Relaxed crystal structures

Ta2CCl2 (R-3m), relaxed in r2SCAN+rVV10:
{"group": "R-3m", "cell": {"a": 3.12, "c": 27.83}, "sites": [["Ta", "6c", 0, 0, 0.2864], ["C", "3a", 0, 0, 0], ["Cl", "6c", 0, 0, 0.1113]]}

Zr2CCl2 (R-3m), relaxed in r2SCAN+rVV10:
{"group": "R-3m", "cell": {"a": 3.365, "c": 27.65}, "sites": [["Zr", "6c", 0, 0, 0.288], ["C", "3a", 0, 0, 0], ["Cl", "6c", 0, 0, 0.1112]]}

Hf2CCl2 (P-3m1), relaxed in r2SCAN+rVV10:
{"group": "P-3m1", "cell": {"a": 3.382, "c": 8.937}, "sites": [["Hf", "2d", "1/3", "2/3", 0.1301], ["C", "1a", 0, 0, 0], ["Cl", "2d", "1/3", "2/3", 0.6709]]}

Ta2CCl2 (P63/mmc), relaxed in r2SCAN+rVV10:
{"group": "P6_3/mmc", "cell": {"a": 3.117, "c": 18.758}, "sites": [["Ta", "4f", "1/3", "2/3", 0.6759], ["C", "2c", "1/3", "2/3", 0.25], ["Cl", "4f", "1/3", "2/3", 0.0822]]}

Th2CCl2 (P-3m1), relaxed in r2SCAN+rVV10:
{"group": "P-3m1", "cell": {"a": 3.831, "c": 9.512}, "sites": [["Th", "2d", "1/3", "2/3", 0.145], ["C", "1a", 0, 0, 0], ["Cl", "2d", "1/3", "2/3", 0.6529]]}

Hf2CCl2 (P-3m1), relaxed in HSE06+D3:
{"group": "P-3m1", "cell": {"a": 3.355, "c": 8.784}, "sites": [["Hf", "2d", "1/3", "2/3", 0.1324], ["C", "1a", 0, 0, 0], ["Cl", "2d", "1/3", "2/3", 0.6659]]}
